Relaxed point defects in PAs3Sb2In6 (P1)

Each is one defect in a periodic cell, named by the atoms that it adds and removes. Nearby atoms may have rearranged, and its site needn't be the most stable one. Unless it was free, the lattice is the bulk crystal's, which may come from another functional.

P in place of one In atom (As12In23P5Sb8, charge -6), relaxed in r2SCAN+rVV10:
48
Lattice="7.561 0.0012 -7.183 -7.5614 -0.0015 -7.1835 0.0021 13.095 -7.183" pbc="T T T"
In 0.793 11.83 -18.907
As -0.632 9.737 -18.029
In -0.854 9.74 -15.353
In -0.446 5.402 -15.324
In 4.091 12.413 -15.287
In 3.187 7.869 -15.23
In -4.421 11.98 -15.248
P 0.586 3.186 -14.53
As 0.649 7.658 -14.457
P -3.213 9.868 -14.373
P 4.464 9.912 -14.389
Sb 0.777 11.769 -14.43
In 0.951 3.382 -12.026
In -2.981 5.43 -11.776
In -7.045 7.517 -11.764
In 0.621 7.646 -11.796
In 4.465 9.991 -11.806
In -3.024 10.057 -11.803
In -2.96 1.277 -11.708
In 4.647 5.324 -11.634
In 0.69 11.94 -11.589
As -0.461 5.411 -10.947
Sb -4.354 7.745 -10.876
Sb 3.252 7.677 -10.772
As -4.311 12.097 -10.764
Sb -0.333 1.149 -10.7
As -4.242 3.395 -10.658
As 3.227 3.358 -10.732
As -0.601 9.753 -10.743
As 3.275 12.093 -10.728
In -0.323 5.361 -8.311
P 2.454 2.082 -8.113
In -4.521 3.296 -8.031
In -0.657 9.792 -8.044
In -0.594 1.113 -7.875
In 3.2 7.716 -7.901
In 5.315 2.056 -7.518
Sb 4.363 5.201 -7.385
Sb -2.957 5.516 -7.267
Sb 0.426 12.284 -7.31
As -3.204 1.123 -7.243
P 0.759 3.263 -7.24
As 0.615 7.612 -7.243
As 2.552 0.841 -6.215
In 0.984 2.92 -4.652
In -3.157 1.206 -4.583
As -0.382 5.249 -3.656
Sb -0.639 1.094 -3.253

P in place of one In atom (As12In23P5Sb8, charge -1, atomic moments summing to 0.5 μB), loosely relaxed in r2SCAN+rVV10:
48
Lattice="7.561 0.0012 -7.183 -7.5614 -0.0015 -7.1835 0.0021 13.095 -7.183" pbc="T T T"
In 0.69 11.874 -18.637
As -0.601 9.712 -17.952
In -0.399 5.455 -15.557
In -0.715 9.744 -15.303
In -4.256 11.966 -15.271
In 3.353 12.003 -15.346
In 3.066 7.875 -15.131
P 0.686 3.418 -14.396
P -3.124 9.812 -14.426
P 4.458 9.884 -14.393
Sb 0.688 12.011 -14.37
As 0.551 7.63 -14.343
Sb -6.899 12.002 -14.293
In 1.371 4.235 -12.038
In -3.082 9.772 -11.852
P 3.757 5.286 -11.791
In 4.565 9.887 -11.834
In -3.162 1.03 -11.663
In -6.96 7.529 -11.713
In 0.411 7.69 -11.659
In -3.023 5.212 -11.649
In 0.729 11.984 -11.554
As 6.697 5.527 -10.952
Sb 3.138 7.618 -10.927
Sb -0.388 1.276 -10.756
As -4.431 3.189 -10.776
Sb -4.325 7.54 -10.75
As -0.679 9.888 -10.779
As -4.312 11.812 -10.806
As -0.579 5.446 -10.682
As 3.254 11.917 -10.744
As 2.242 2.288 -10.532
In 2.952 3.129 -8.114
In -4.497 3.21 -8.14
In 3.197 7.716 -8.067
In -0.714 9.764 -8.133
In -0.658 1.284 -7.963
In -0.442 5.456 -7.983
In 6.928 1.307 -7.865
Sb 4.503 5.347 -7.293
As -3.18 1.109 -7.165
As 0.685 7.708 -7.205
As 4.393 1.103 -7.133
P 0.624 3.317 -7.061
Sb -3.19 5.522 -7.077
In -3.318 0.996 -4.508
In 0.628 3.499 -4.495
Sb -0.675 1.194 -3.513

P in place of one In atom (As12In23P5Sb8, charge -3, atomic moments summing to 0.5 μB), loosely relaxed in r2SCAN+rVV10:
48
Lattice="7.561 0.0012 -7.183 -7.5614 -0.0015 -7.1835 0.0021 13.095 -7.183" pbc="T T T"
In 0.628 11.987 -18.616
As -0.591 9.744 -17.965
In -0.367 5.457 -15.521
In 3.356 12.008 -15.365
In -0.699 9.776 -15.314
In -4.236 11.993 -15.26
In 3.153 7.777 -15.134
P 0.725 3.407 -14.391
Sb -3.034 5.408 -14.448
As 0.608 7.669 -14.379
P -3.09 9.856 -14.39
P 4.45 9.866 -14.389
Sb 0.681 12.057 -14.377
Sb -6.894 12.009 -14.285
In 1.412 4.112 -11.977
In -3.13 9.804 -11.815
In 4.545 9.823 -11.819
P 3.67 5.317 -11.699
In -6.949 7.53 -11.678
In 0.421 7.72 -11.712
In -3.22 0.865 -11.627
In -2.979 5.163 -11.633
In 0.642 11.957 -11.552
Sb -0.601 1.349 -10.882
As -4.43 3.122 -10.856
As 6.738 5.524 -10.908
Sb 3.086 7.617 -10.86
As -0.51 5.453 -10.771
Sb -4.296 7.511 -10.766
As -0.734 9.866 -10.761
As -4.344 11.877 -10.825
As 3.149 11.815 -10.732
As 2.295 2.189 -10.444
In -4.487 3.244 -8.219
In 3.039 3.175 -8.158
In -0.655 1.329 -8.074
In -0.476 5.439 -8.078
In -0.701 9.748 -8.105
In 3.174 7.783 -8.025
In 6.906 1.321 -7.831
As -3.163 1.148 -7.176
As 0.662 7.671 -7.173
As 4.37 1.086 -7.101
P 0.659 3.333 -7.116
Sb -3.132 5.433 -7.016
In 0.648 3.524 -4.553
In -3.27 1.088 -4.498
Sb -0.633 1.218 -3.504

P in place of one In atom (As12In23P5Sb8, charge -5, atomic moments summing to 0.5 μB), loosely relaxed in r2SCAN+rVV10:
48
Lattice="7.561 0.0012 -7.183 -7.5614 -0.0015 -7.1835 0.0021 13.095 -7.183" pbc="T T T"
In 0.794 11.886 -18.893
As -0.593 9.763 -18.052
In -0.839 9.67 -15.391
In -0.463 5.382 -15.295
In -4.388 11.957 -15.259
In 3.575 12.211 -15.258
In 3.187 7.837 -15.23
P 0.551 3.145 -14.519
As 0.649 7.636 -14.434
P -3.184 9.846 -14.363
P 4.463 9.889 -14.391
Sb 0.657 11.781 -14.424
In 0.964 3.404 -12.024
In -2.973 5.421 -11.775
In -7 7.557 -11.791
In 0.628 7.662 -11.765
In -2.978 10.034 -11.788
In 4.494 9.99 -11.807
In -2.908 1.277 -11.723
In 4.644 5.34 -11.648
In 0.777 11.971 -11.591
As -0.456 5.421 -10.938
Sb -4.327 7.743 -10.868
Sb 3.268 7.694 -10.783
As -4.284 12.097 -10.798
Sb -0.311 1.192 -10.676
As -4.238 3.374 -10.68
As 3.228 3.385 -10.701
As -0.554 9.795 -10.747
As 3.341 12.105 -10.733
In -0.321 5.371 -8.298
P 2.466 2.134 -8.103
In -4.55 3.259 -8.055
In -0.651 9.826 -8.057
In -0.636 1.167 -7.868
In 3.236 7.682 -7.916
In 5.374 1.797 -7.628
Sb 4.356 5.133 -7.379
Sb -2.968 5.484 -7.274
As 0.639 7.631 -7.265
Sb 0.463 12.292 -7.297
As -3.217 1.105 -7.211
P 0.755 3.268 -7.211
As 2.578 0.887 -6.199
In -3.148 1.245 -4.557
In 0.925 3.118 -4.598
As -0.397 5.339 -3.636
Sb -0.596 1.127 -3.324

P in place of one As atom (As11In24P5Sb8, charge -2), loosely relaxed in r2SCAN+rVV10:
48
Lattice="7.561 0.0012 -7.183 -7.5614 -0.0015 -7.1835 0.0021 13.095 -7.183" pbc="T T T"
In 0.682 11.885 -18.671
As -0.685 9.745 -17.984
In -0.405 5.469 -15.364
In 3.327 12.04 -15.385
In -0.717 9.758 -15.333
In -4.239 12.044 -15.257
In 3.168 7.812 -15.149
P 0.717 3.368 -14.351
As 0.623 7.691 -14.364
P -3.115 9.882 -14.418
P 4.426 9.92 -14.393
Sb 0.674 12.038 -14.382
Sb -6.899 12.015 -14.324
In -3.078 9.812 -11.853
In 0.704 3.357 -11.775
In 4.416 9.872 -11.809
In -3.35 1.027 -11.722
In -6.997 7.604 -11.748
In 0.6 7.637 -11.693
In -3.071 5.25 -11.644
In 0.659 11.904 -11.552
In 4.216 4.63 -11.266
Sb 3.266 7.494 -10.876
Sb -0.758 1.115 -10.767
As -4.485 3.216 -10.785
As -0.578 5.441 -10.792
As 6.871 5.538 -10.794
Sb -4.366 7.594 -10.782
As -0.672 9.769 -10.787
As -4.316 11.879 -10.842
As 3.173 11.943 -10.736
P 2.304 2.039 -10.303
In 3.033 3.214 -8.19
In -4.436 3.32 -8.132
In -0.533 5.445 -8.125
In 3.117 7.871 -8.11
In -0.742 9.764 -8.12
In -0.628 1.343 -7.962
In 6.93 1.317 -7.906
Sb 4.451 5.474 -7.272
As 4.39 1.14 -7.169
As 0.622 7.672 -7.228
As -3.169 1.187 -7.138
P 0.662 3.39 -7.133
Sb -3.096 5.51 -6.991
In 0.624 3.484 -4.56
In -3.313 1.146 -4.473
Sb -0.653 1.174 -3.546

P in place of one As atom (As11In24P5Sb8, charge -4), loosely relaxed in r2SCAN+rVV10:
48
Lattice="7.561 0.0012 -7.183 -7.5614 -0.0015 -7.1835 0.0021 13.095 -7.183" pbc="T T T"
In 0.757 11.809 -18.711
As -0.639 9.72 -17.95
In 3.002 7.88 -15.355
In -0.496 5.43 -15.28
In -0.748 9.762 -15.304
In -4.221 12.044 -15.288
In 3.32 11.985 -15.308
P 4.387 9.849 -14.356
P -3.124 9.916 -14.383
P 0.616 3.276 -14.29
Sb -3.149 5.49 -14.347
As 0.558 7.703 -14.281
Sb -6.914 11.962 -14.349
Sb 0.653 12.031 -14.33
In 5.109 5.09 -11.839
In -2.969 9.808 -11.784
In -3.169 1.115 -11.72
In 0.778 3.307 -11.734
In 4.45 9.793 -11.743
In 0.635 7.625 -11.629
In -3.196 5.354 -11.484
In 0.807 11.869 -11.506
As -4.615 3.147 -10.985
Sb -4.647 7.753 -10.973
As -0.595 5.4 -10.863
As 3.231 3.344 -10.769
Sb 3.307 7.396 -10.81
As -4.285 11.941 -10.784
As 3.322 11.979 -10.771
Sb -0.563 1.068 -10.686
As -0.558 9.791 -10.7
P -6.609 5.542 -10.141
In -4.68 3.332 -8.362
In -0.557 5.463 -8.232
In 2.984 3.239 -8.118
In 6.887 1.257 -7.976
In 3.068 7.868 -8.031
In -0.754 9.656 -8.047
In -0.71 1.343 -7.863
Sb -3.258 5.514 -7.346
As 4.367 1.124 -7.196
As -3.275 1.239 -7.185
P 0.589 3.408 -7.133
As 0.57 7.581 -7.083
In -3.293 1.099 -4.501
In 0.117 3.671 -4.533
In -0.384 7.176 -4.487
Sb -0.608 1.093 -3.601

P in place of one As atom (As11In24P5Sb8, charge -3, atomic moments summing to 0.5 μB), loosely relaxed in r2SCAN+rVV10:
48
Lattice="7.561 0.0012 -7.183 -7.5614 -0.0015 -7.1835 0.0021 13.095 -7.183" pbc="T T T"
In 0.741 11.787 -18.729
As -0.685 9.718 -17.962
In -0.488 5.418 -15.287
In 3.038 7.831 -15.341
In -0.765 9.734 -15.311
In -4.243 12.026 -15.3
In 3.305 11.976 -15.308
Sb -3.143 5.46 -14.355
P 4.376 9.838 -14.367
P -3.142 9.9 -14.384
Sb 0.634 12.009 -14.352
P 0.621 3.273 -14.299
As 0.568 7.686 -14.31
In 4.411 9.817 -11.762
In -2.972 9.866 -11.793
In -3.175 1.104 -11.73
In 0.781 3.319 -11.742
In 5.134 5.276 -11.679
In 0.582 7.613 -11.668
In -3.189 5.334 -11.496
In 0.773 11.887 -11.532
Sb -4.571 7.759 -10.964
As -4.587 3.144 -10.944
As 3.239 3.397 -10.783
As -0.61 5.396 -10.85
Sb 3.249 7.455 -10.793
As -4.309 11.959 -10.783
As 3.285 11.993 -10.778
Sb -0.564 1.058 -10.707
As -0.567 9.791 -10.707
P -6.571 5.489 -10.138
In -4.642 3.293 -8.311
In -0.602 5.441 -8.219
In 2.972 3.23 -8.137
In -0.768 9.681 -8.054
In 6.87 1.27 -7.977
In 3.076 7.833 -7.994
In -0.718 1.317 -7.888
Sb -3.258 5.483 -7.256
As 4.347 1.12 -7.203
As -3.273 1.202 -7.187
Sb 0.634 11.974 -7.177
P 0.575 3.392 -7.149
As 0.549 7.575 -7.125
In -3.333 1.128 -4.505
In 0.216 3.629 -4.545
In -0.088 7.256 -4.474
Sb -0.653 1.107 -3.605

Sb in place of one In atom (As24In47P8Sb17, charge +2), relaxed in r2SCAN+rVV10:
96
Lattice="-7.5589 13.0939 0.0001 -15.1224 -0.0026 -0.0005 -7.5608 -0.001 14.3663" pbc="T T T"
In -6.872 3.304 2.515
In -14.501 3.391 2.509
In -18.221 9.913 2.548
In -10.6 9.956 2.514
In -10.796 1.05 2.594
In -3.282 1.074 2.626
In -14.694 7.595 2.588
In -7.057 7.687 2.588
In -18.233 5.326 2.791
Sb -10.662 5.354 2.784
In -21.986 11.886 2.792
In -14.432 11.871 2.788
Sb -15.75 1.128 3.599
Sb -8.201 1.11 3.607
As -12.038 3.23 3.571
As -4.471 3.226 3.585
As -15.731 5.423 3.597
As -8.126 5.434 3.572
Sb -19.563 7.658 3.594
Sb -12.012 7.704 3.591
As -15.786 9.761 3.592
As -8.228 9.79 3.6
As -19.48 11.989 3.586
As -11.925 11.954 3.59
In -19.643 3.173 6.236
In -15.594 5.42 6.246
In -15.868 9.733 6.245
In -19.378 11.962 6.236
In -11.816 11.973 6.241
In -12.075 3.193 6.288
In -8.045 5.425 6.284
In -23.422 9.731 6.251
In -15.784 1.259 6.413
In -8.216 1.26 6.419
In -19.558 7.814 6.404
In -11.995 7.794 6.47
As -18.307 1.101 7.172
As -10.744 1.098 7.157
P -14.47 3.321 7.163
P -6.902 3.322 7.161
Sb -18.251 5.437 7.17
Sb -10.684 5.438 7.206
As -14.531 7.65 7.167
As -22.08 7.651 7.168
P -18.249 9.867 7.17
P -10.687 9.869 7.156
Sb -22.026 11.987 7.182
Sb -14.466 11.984 7.181
In -22.003 3.36 9.736
In -14.44 3.366 9.739
In -25.78 9.916 9.73
In -18.22 9.913 9.74
In -18.407 1.073 9.82
In -10.846 1.076 9.811
In -22.187 7.624 9.822
In -14.625 7.625 9.823
In -18.217 5.325 9.976
In -10.661 5.33 10.027
In -21.995 11.873 9.991
In -14.434 11.882 9.991
Sb -15.769 1.12 10.756
Sb -8.212 1.123 10.766
As -19.58 3.23 10.774
As -12.025 3.22 10.762
As -23.266 5.423 10.751
As -15.718 5.426 10.776
Sb -19.545 7.658 10.787
Sb -11.99 7.678 10.769
As -23.364 9.772 10.759
As -15.801 9.776 10.751
As -27.049 11.971 10.762
As -19.488 11.973 10.761
In -19.683 3.117 13.413
In -12.071 3.177 13.407
In -23.171 5.417 13.388
In -15.521 5.422 13.414
In -23.441 9.741 13.402
In -15.86 9.744 13.389
In -26.944 11.953 13.403
In -19.377 11.988 13.401
In -15.773 1.25 13.555
In -8.233 1.255 13.57
In -11.984 7.818 13.576
In -19.611 7.886 13.588
As -18.293 1.088 14.333
P -22.05 3.321 14.329
P -14.46 3.302 14.332
Sb -18.257 5.456 14.312
As -22.116 7.647 14.333
As -14.518 7.672 14.33
P -18.236 9.889 14.334
As -10.745 1.104 14.356
Sb -25.814 5.439 14.356
P -25.809 9.871 14.354
Sb -29.591 11.989 14.359
Sb -22.026 11.981 14.356

One interstitial In atom (As24In49P8Sb16, charge +2, atomic moments summing to 0.6 μB), relaxed in r2SCAN+rVV10:
97
Lattice="-7.5589 13.0939 0.0001 -15.1224 -0.0026 -0.0005 -7.5608 -0.001 14.3663" pbc="T T T"
As -10.696 1.084 0.016
As -3.149 1.102 0.013
P -14.43 3.338 0.007
P -6.853 3.299 0
Sb -18.242 5.441 0.019
As -14.488 7.654 0.019
As -6.922 7.667 0.008
P -18.224 9.869 0.013
Sb -21.976 11.978 0.013
Sb -14.412 11.992 0.024
In -13.172 5.581 1.384
In -10.646 9.914 2.544
In -3.317 1.079 2.647
In -6.837 3.372 2.564
In -18.256 9.947 2.572
In -10.836 1.083 2.654
In -14.532 3.217 2.661
In -7.012 7.669 2.653
In -18.203 5.335 2.826
In -14.755 7.823 2.757
In -21.985 11.86 2.817
In -14.415 11.954 2.832
In -10.456 5.312 2.909
Sb -8.206 1.177 3.62
As -12.011 3.25 3.582
As -4.435 3.237 3.62
As -15.684 5.456 3.592
Sb -19.51 7.682 3.626
Sb -11.994 7.657 3.585
As -8.243 9.774 3.608
As -19.497 12.001 3.622
As -11.912 11.959 3.61
Sb -15.84 1.021 3.69
As -7.991 5.456 3.664
As -15.87 9.943 3.681
In -12.043 3.168 6.246
In -19.601 3.18 6.269
In -15.56 5.414 6.256
In -7.968 5.43 6.318
In -23.391 9.729 6.256
In -15.827 9.753 6.33
In -19.339 11.964 6.265
In -11.769 11.962 6.255
In -8.179 1.273 6.427
In -19.512 7.81 6.434
In -11.97 7.794 6.425
In -15.743 1.26 6.494
As -18.278 1.095 7.195
As -10.705 1.098 7.182
P -14.421 3.326 7.18
P -6.857 3.317 7.2
Sb -18.21 5.437 7.206
Sb -10.647 5.429 7.173
As -14.492 7.645 7.178
As -22.038 7.669 7.198
P -18.22 9.871 7.202
P -10.655 9.855 7.169
Sb -21.99 11.976 7.21
Sb -14.415 12.01 7.211
In -25.787 9.91 9.737
In -18.409 1.075 9.832
In -10.84 1.081 9.822
In -22.003 3.365 9.759
In -14.44 3.355 9.751
In -22.196 7.633 9.834
In -14.617 7.648 9.824
In -18.228 9.923 9.762
In -18.212 5.325 10.017
In -10.694 5.335 9.983
In -21.993 11.88 10.015
In -14.423 11.896 10.017
As -23.29 5.431 10.734
Sb -15.775 1.123 10.782
Sb -8.208 1.133 10.788
As -19.584 3.229 10.774
As -12.021 3.223 10.774
As -15.696 5.437 10.765
Sb -19.554 7.663 10.757
Sb -11.988 7.679 10.785
As -23.369 9.777 10.78
As -15.802 9.786 10.766
As -27.037 11.97 10.78
As -19.486 11.986 10.781
In -19.58 3.135 13.403
In -12.032 3.17 13.418
In -23.205 5.41 13.351
In -15.393 5.416 13.377
In -15.815 9.735 13.403
In -23.431 9.803 13.412
In -26.893 11.967 13.416
In -19.331 11.977 13.415
In -19.48 7.861 13.537
In -8.194 1.23 13.593
In -15.746 1.253 13.583
In -11.961 7.817 13.588
Sb -18.12 5.436 14.352
P -18.188 9.89 14.355

One P vacancy (As24In48P7Sb16, charge +3), relaxed in r2SCAN+rVV10:
95
Lattice="-7.5589 13.0939 0.0001 -15.1224 -0.0026 -0.0005 -7.5608 -0.001 14.3663" pbc="T T T"
As -3.126 1.016 0.039
As -10.862 1.104 0.044
P -14.462 3.332 -0.002
As -14.515 7.636 0.024
P -18.22 9.882 0.004
P -10.68 9.854 0.008
Sb -22.023 11.971 0.049
Sb -10.716 5.394 0.066
Sb -18.239 5.516 0.068
As -6.901 7.721 0.054
Sb -14.371 11.921 0.074
In -14.444 3.37 2.56
In -18.205 9.927 2.567
In -10.642 9.905 2.572
In -3.246 1.036 2.69
In -10.912 1.072 2.691
In -14.621 7.621 2.666
In -7.021 7.678 2.702
In -10.696 5.339 2.882
In -18.183 5.38 2.882
In -14.388 11.818 2.885
In -21.991 11.878 2.861
In -6.888 3.366 3.214
Sb -8.261 1.025 3.599
Sb -15.743 1.134 3.625
As -12.042 3.23 3.62
As -4.356 3.224 3.627
As -15.68 5.422 3.618
Sb -19.524 7.698 3.631
Sb -11.993 7.693 3.615
As -15.807 9.756 3.613
As -8.242 9.788 3.624
As -19.486 11.954 3.625
As -11.895 11.956 3.629
As -8.193 5.527 3.652
In -19.612 3.184 6.302
In -12.083 3.181 6.27
In -15.575 5.434 6.264
In -8.039 5.47 6.327
In -23.419 9.738 6.273
In -15.864 9.738 6.26
In -19.367 11.959 6.269
In -11.801 11.967 6.277
In -15.773 1.271 6.434
In -8.213 1.256 6.442
In -19.559 7.834 6.443
In -11.99 7.842 6.424
As -18.29 1.095 7.19
As -10.74 1.102 7.163
P -14.462 3.33 7.21
P -6.903 3.333 7.154
Sb -18.234 5.465 7.179
Sb -10.706 5.456 7.186
As -22.072 7.68 7.219
As -14.511 7.669 7.163
P -18.234 9.873 7.197
P -10.67 9.878 7.198
Sb -22.02 11.997 7.196
Sb -14.455 11.987 7.201
In -22.01 3.367 9.725
In -10.798 1.046 9.791
In -18.428 1.074 9.82
In -14.424 3.383 9.762
In -14.6 7.686 9.786
In -25.763 9.925 9.753
In -18.203 9.905 9.752
In -22.179 7.637 9.858
In -18.258 5.346 9.973
In -10.622 5.374 9.981
In -21.975 11.849 9.993
In -14.426 11.882 10.008
Sb -15.763 1.12 10.741
As -19.587 3.23 10.742
As -11.974 3.224 10.713
As -15.719 5.472 10.699
As -19.474 11.975 10.75
Sb -8.188 1.128 10.79
As -23.255 5.428 10.781
Sb -19.544 7.679 10.802
Sb -11.981 7.681 10.76
As -23.358 9.78 10.802
As -15.795 9.787 10.792
As -27.042 11.972 10.783
In -15.84 5.891 13.242
In -11.515 3.17 13.253
In -19.68 3.189 13.36
In -23.137 5.424 13.417
In -23.408 9.7 13.432
In -15.873 9.764 13.427
In -26.969 11.927 13.412
In -19.327 11.929 13.359
In -16.055 0.78 13.461
In -11.972 7.868 13.532
In -8.151 1.251 13.591
In -19.565 7.811 13.596

In in place of one P atom (As24In49P7Sb16, charge +4), relaxed in r2SCAN+rVV10:
96
Lattice="-7.5589 13.0939 0.0001 -15.1224 -0.0026 -0.0005 -7.5608 -0.001 14.3663" pbc="T T T"
As -3.162 1.027 0.037
As -10.859 1.056 0.024
Sb -10.696 5.398 0.033
As -14.518 7.641 0.027
As -6.902 7.725 0.049
P -10.674 9.837 0.003
P -18.235 9.872 -0.002
Sb -6.93 11.951 0.046
Sb -18.226 5.486 0.067
Sb -14.389 11.877 0.052
In -14.445 3.367 2.557
In -18.225 9.916 2.558
In -10.639 9.902 2.568
In -3.262 1.04 2.687
In -10.904 1.064 2.675
In -14.625 7.625 2.67
In -7.042 7.669 2.695
In -10.693 5.327 2.848
In -18.194 5.362 2.878
In -14.396 11.82 2.862
In -21.999 11.879 2.857
In -6.881 3.385 3.025
Sb -8.243 1.044 3.565
Sb -15.753 1.132 3.611
As -12.04 3.222 3.604
As -4.378 3.216 3.629
As -15.685 5.422 3.605
As -8.198 5.505 3.643
Sb -19.536 7.684 3.62
Sb -11.988 7.682 3.597
As -15.82 9.76 3.597
As -8.242 9.788 3.624
As -19.494 11.95 3.615
As -11.902 11.95 3.615
In -15.566 5.42 6.249
In -15.865 9.722 6.241
In -19.612 3.178 6.312
In -12.078 3.172 6.251
In -8.021 5.459 6.325
In -23.414 9.735 6.272
In -19.367 11.946 6.257
In -11.791 11.956 6.259
In -15.77 1.269 6.418
In -8.199 1.271 6.434
In -19.55 7.818 6.428
In -11.982 7.824 6.402
As -10.733 1.09 7.139
As -14.505 7.657 7.146
As -18.284 1.087 7.183
P -14.453 3.32 7.187
P -6.894 3.331 7.16
Sb -10.697 5.444 7.165
Sb -18.219 5.454 7.177
As -22.06 7.673 7.207
P -18.233 9.862 7.18
P -10.671 9.866 7.181
Sb -22.019 11.999 7.193
Sb -14.454 11.982 7.157
In -22.026 3.364 9.73
In -14.421 3.385 9.734
In -25.776 9.918 9.732
In -18.199 9.896 9.731
In -10.813 1.035 9.769
In -18.425 1.082 9.816
In -22.176 7.636 9.843
In -14.6 7.66 9.772
In -18.257 5.324 9.977
In -10.637 5.383 9.965
In -21.965 11.843 9.994
In -14.429 11.89 9.97
Sb -15.759 1.117 10.747
As -11.976 3.22 10.712
As -15.724 5.455 10.718
Sb -8.208 1.123 10.777
As -19.604 3.221 10.75
As -23.27 5.432 10.772
Sb -19.541 7.671 10.785
Sb -11.991 7.683 10.766
As -23.372 9.777 10.785
As -15.788 9.782 10.758
As -27.047 11.97 10.76
As -19.469 11.961 10.75
In -11.669 3.174 13.28
In -15.734 5.768 13.296
In -19.667 3.171 13.377
In -23.123 5.406 13.399
In -23.449 9.672 13.403
In -15.892 9.74 13.382
In -27.007 11.889 13.385
In -19.337 11.923 13.369
In -16.017 0.821 13.491
In -8.187 1.251 13.575
In -19.58 7.824 13.572
In -11.968 7.83 13.552
In -14.516 3.221 14.343
P -22.024 3.311 14.36

In in place of one Sb atom (As24In49P8Sb15, charge +4), relaxed in r2SCAN+rVV10:
96
Lattice="-7.5589 13.0939 0.0001 -15.1224 -0.0026 -0.0005 -7.5608 -0.001 14.3663" pbc="T T T"
Sb -14.469 12.012 0
In -11.211 1.112 2.52
In -14.45 3.364 2.54
In -6.756 3.693 2.46
In -18.261 9.888 2.485
In -10.61 9.884 2.521
In -3.258 1.093 2.576
In -14.615 7.593 2.612
In -7.046 7.635 2.611
In -10.694 5.399 2.737
In -14.239 11.498 2.722
In -18.209 5.36 2.787
In -22.002 11.886 2.792
In -8.09 0.994 3.484
Sb -15.772 1.13 3.604
As -4.491 3.194 3.61
As -12.007 3.304 3.633
As -15.713 5.419 3.615
As -8.228 5.455 3.643
Sb -19.561 7.667 3.618
Sb -12.003 7.712 3.615
As -15.886 9.727 3.618
As -8.222 9.771 3.613
As -19.444 11.955 3.619
As -11.873 11.992 3.61
In -19.608 3.185 6.266
In -12.094 3.237 6.287
In -15.588 5.43 6.261
In -8.056 5.468 6.296
In -23.417 9.736 6.262
In -15.9 9.682 6.273
In -19.389 11.941 6.274
In -11.742 11.979 6.262
In -15.763 1.275 6.409
In -19.567 7.803 6.428
In -11.994 7.833 6.421
In -8.222 1.283 6.867
Sb -14.439 11.949 7.099
As -18.279 1.115 7.182
As -10.796 1.109 7.156
P -14.473 3.332 7.181
P -6.874 3.376 7.175
Sb -18.241 5.45 7.192
Sb -10.695 5.471 7.214
As -22.081 7.671 7.195
As -14.511 7.653 7.181
P -18.262 9.861 7.188
P -10.672 9.872 7.188
Sb -22.034 11.999 7.195
In -14.452 3.39 9.746
In -18.411 1.088 9.825
In -21.997 3.413 9.779
In -14.628 7.645 9.823
In -22.193 7.651 9.841
In -25.782 9.915 9.755
In -18.231 9.916 9.756
In -10.87 1.087 9.854
In -18.223 5.349 10.004
In -10.669 5.355 10.024
In -22.002 11.886 10.005
In -14.46 11.921 9.992
As -15.803 9.8 10.746
As -27.06 11.987 10.734
Sb -15.774 1.138 10.769
Sb -8.221 1.162 10.765
As -19.572 3.237 10.766
As -12.037 3.245 10.76
As -15.715 5.449 10.756
As -23.284 5.458 10.779
Sb -19.56 7.683 10.773
Sb -12.003 7.687 10.777
As -23.368 9.796 10.785
As -19.5 11.977 10.778
In -19.646 3.229 13.402
In -12.047 3.191 13.397
In -23.147 5.438 13.416
In -15.6 5.465 13.385
In -23.442 9.717 13.422
In -15.862 9.747 13.394
In -26.949 11.95 13.375
In -19.339 11.995 13.417
In -15.777 1.305 13.556
In -8.174 1.279 13.584
In -19.564 7.843 13.568
In -12.011 7.802 13.573
As -18.303 1.107 14.334
As -10.708 1.123 14.323
P -14.45 3.354 14.337
Sb -18.241 5.47 14.326
As -14.527 7.67 14.35
P -25.82 9.867 14.318
P -18.239 9.884 14.343
P -22.009 3.339 14.355
Sb -25.801 5.446 14.36
As -22.075 7.663 14.356
Sb -29.577 11.991 14.362
